Relaxed point defects in InBO3 (P-31c)

Each is one defect in a periodic cell, named by the atoms that it adds and removes. Nearby atoms may have rearranged, and its site needn't be the most stable one. Unless it was free, the lattice is the bulk crystal's, which may come from another functional.

One interstitial H atom (B16HIn16O48, charge +1), loosely relaxed in r2SCAN:
81
Lattice="9.6398 0 0 4.8199 8.3483 0 0 0 10.4978" pbc="T T T"
O 1.685 0.164 1.288
O 6.525 0.202 1.27
B 2.305 1.357 1.282
B 7.21 1.401 1.258
O 8.589 1.408 1.286
O 1.72 2.565 1.263
O 6.514 2.594 1.286
O 4.121 4.357 1.303
O 8.951 4.384 1.291
O 6.181 5.545 1.286
B 4.803 5.558 1.255
B 9.637 5.578 1.258
O 11.014 5.588 1.265
O 4.114 6.747 1.271
O 8.941 6.777 1.283
O 3.767 1.285 1.482
H 3.846 0.666 2.281
In 9.618 2.802 2.626
In 7.198 6.876 2.621
In 12.051 6.966 2.613
In 4.905 2.924 2.691
O 3.159 0.24 3.795
O 7.913 0.21 3.944
O 1.065 1.424 3.948
B 2.434 1.433 3.948
O 5.85 1.417 3.934
O 3.137 2.614 3.948
O 10.329 4.379 3.94
O 10.337 6.769 3.94
B 7.231 1.403 3.971
O 7.916 2.599 3.954
O 5.536 4.44 4.009
O 3.453 5.596 3.957
B 4.823 5.621 4.007
O 8.268 5.578 3.961
B 9.648 5.578 3.971
O 5.517 6.806 3.953
In 4.835 0.004 5.247
In 9.646 0.029 5.249
In 12.054 4.185 5.247
In 7.257 4.184 5.285
O 4.131 1.592 6.539
O 8.959 1.604 6.532
B 4.825 2.784 6.52
O 6.202 2.776 6.538
B 9.665 2.785 6.514
O 11.039 2.778 6.543
O 8.983 3.982 6.533
O 6.55 5.785 6.544
O 11.364 5.78 6.521
B 7.246 6.972 6.503
O 8.624 6.955 6.527
B 12.068 6.963 6.497
O 13.445 6.95 6.527
O 6.581 8.177 6.5
O 11.39 8.164 6.521
O 4.14 3.977 6.553
In 9.643 5.549 7.844
In 2.416 1.393 7.876
In 7.244 1.395 7.854
In 4.846 5.564 7.857
O 5.54 1.579 9.217
O 10.342 1.587 9.205
O 8.269 2.765 9.199
B 9.646 2.777 9.225
O 5.499 3.966 9.203
O 10.325 3.975 9.198
O 12.786 5.748 9.189
O 7.947 5.773 9.205
O 5.867 6.948 9.2
O 10.706 6.897 9.153
B 12.083 6.928 9.192
B 7.241 6.956 9.234
O 12.729 8.14 9.182
O 7.922 8.159 9.225
O 3.456 2.717 9.297
B 4.832 2.766 9.257
In 9.701 8.273 10.399
In 7.242 4.171 10.469
In 12.043 4.185 10.48
In 14.433 8.342 10.472

One interstitial H atom (B16HIn16O48, charge -1), relaxed in r2SCAN:
81
Lattice="9.6398 0 0 4.8199 8.3483 0 0 0 10.4978" pbc="T T T"
H 4.838 2.772 0.192
B 9.646 5.552 1.242
O 1.693 0.158 1.3
O 6.563 0.207 1.298
B 2.401 1.337 1.308
B 7.28 1.386 1.309
O 8.655 1.36 1.301
O 1.735 2.547 1.298
O 8.955 4.361 1.273
O 11.023 5.548 1.272
B 4.797 5.586 1.309
O 6.177 5.557 1.297
O 8.959 6.748 1.273
O 4.131 6.791 1.3
O 3.766 1.276 1.422
O 6.655 2.601 1.428
O 4.059 4.437 1.429
In 4.826 2.771 2.598
In 9.641 2.775 2.612
In 7.242 6.946 2.61
In 12.051 6.941 2.611
O 5.868 1.39 3.946
O 3.108 2.558 3.948
O 5.499 4.366 3.949
O 10.326 4.358 3.942
O 8.268 5.562 3.941
O 10.339 6.742 3.944
O 3.078 0.165 3.986
O 7.919 0.179 3.961
O 1.033 1.388 3.958
B 2.411 1.372 3.989
B 7.244 1.382 3.99
O 7.957 2.562 3.991
O 3.441 5.59 3.987
B 4.819 5.562 3.99
B 9.644 5.555 3.965
O 5.522 6.748 3.959
In 2.41 4.154 5.242
In 7.228 4.172 5.244
In 9.655 8.338 5.243
In 4.826 8.339 5.275
O 4.118 1.59 6.477
O 6.2 2.748 6.475
B 4.825 2.77 6.484
B 9.63 2.766 6.518
O 11.005 2.754 6.518
O 4.155 3.972 6.479
O 8.953 3.97 6.545
O 11.362 5.746 6.544
O 6.542 5.777 6.515
O 8.621 6.943 6.546
B 12.067 6.932 6.517
B 7.242 6.961 6.517
O 11.391 8.13 6.515
O 8.928 1.582 6.561
O 13.443 6.918 6.558
O 6.566 8.162 6.558
In 2.463 1.417 7.879
In 7.177 1.4 7.879
In 4.833 5.496 7.876
In 9.644 5.553 7.877
O 5.457 1.499 9.083
O 3.411 2.851 9.096
O 5.607 3.952 9.08
O 10.35 1.587 9.198
O 8.266 2.738 9.233
B 9.64 2.767 9.234
O 10.307 3.972 9.205
O 7.944 5.77 9.21
O 12.772 5.763 9.232
O 5.858 6.926 9.198
O 10.684 6.914 9.209
B 12.06 6.941 9.233
B 7.233 6.951 9.234
O 12.726 8.145 9.195
O 7.896 8.156 9.23
B 4.828 2.77 9.502
In 4.843 0.022 10.473
In 2.437 4.128 10.475
In 7.194 4.158 10.473
In 4.824 8.337 10.456

One interstitial H atom (B16HIn16O48, atomic moments summing to 0.8 μB), relaxed in r2SCAN:
81
Lattice="9.6398 0 0 4.8199 8.3483 0 0 0 10.4978" pbc="T T T"
H 4.833 2.773 0.206
O 1.729 0.177 1.296
O 6.555 0.185 1.289
B 2.412 1.372 1.276
O 3.793 1.367 1.322
B 7.245 1.377 1.276
O 8.62 1.384 1.297
O 1.723 2.565 1.288
O 6.557 2.576 1.32
O 4.128 4.368 1.321
O 8.966 4.355 1.291
B 4.823 5.562 1.276
O 6.199 5.561 1.289
B 9.645 5.553 1.269
O 11.022 5.564 1.291
O 8.947 6.741 1.291
O 4.128 6.75 1.295
In 9.647 2.771 2.625
In 7.235 6.946 2.625
In 12.058 6.944 2.627
In 4.825 2.773 2.67
O 3.093 0.18 3.963
O 7.923 0.179 3.96
O 1.033 1.384 3.958
B 2.409 1.376 3.988
O 5.864 1.381 3.962
B 7.242 1.377 3.987
O 3.103 2.566 3.965
O 7.936 2.566 3.963
O 5.51 4.365 3.964
O 10.325 4.356 3.958
O 3.449 5.567 3.961
B 4.825 5.562 3.987
O 8.268 5.564 3.956
B 9.645 5.555 3.981
O 5.522 6.749 3.96
O 10.343 6.743 3.958
In 2.41 4.168 5.255
In 7.238 4.169 5.256
In 4.825 8.336 5.261
In 9.644 8.332 5.257
O 4.123 1.585 6.523
O 8.944 1.584 6.543
B 4.825 2.77 6.512
O 6.202 2.756 6.523
B 9.643 2.77 6.518
O 11.019 2.76 6.535
O 4.147 3.971 6.522
O 8.963 3.969 6.545
O 6.538 5.762 6.534
O 11.358 5.753 6.547
B 7.235 6.948 6.518
O 8.613 6.937 6.546
B 12.056 6.941 6.518
O 13.433 6.929 6.544
O 6.557 8.148 6.543
O 11.377 8.138 6.535
In 2.424 1.385 7.87
In 7.224 1.38 7.868
In 4.827 5.543 7.869
In 9.642 5.554 7.871
O 5.492 1.533 9.142
O 3.421 2.81 9.144
O 5.562 3.965 9.139
O 10.343 1.583 9.207
O 8.261 2.748 9.218
B 9.637 2.765 9.232
O 10.308 3.969 9.206
O 7.942 5.769 9.209
O 12.767 5.755 9.218
O 5.858 6.932 9.207
O 10.686 6.917 9.21
B 12.063 6.94 9.233
B 7.233 6.953 9.232
O 12.734 8.141 9.206
O 7.909 8.153 9.217
B 4.825 2.77 9.323
In 7.244 4.177 10.489
In 12.039 4.164 10.49
In 4.828 8.336 10.487
In 9.65 8.32 10.488
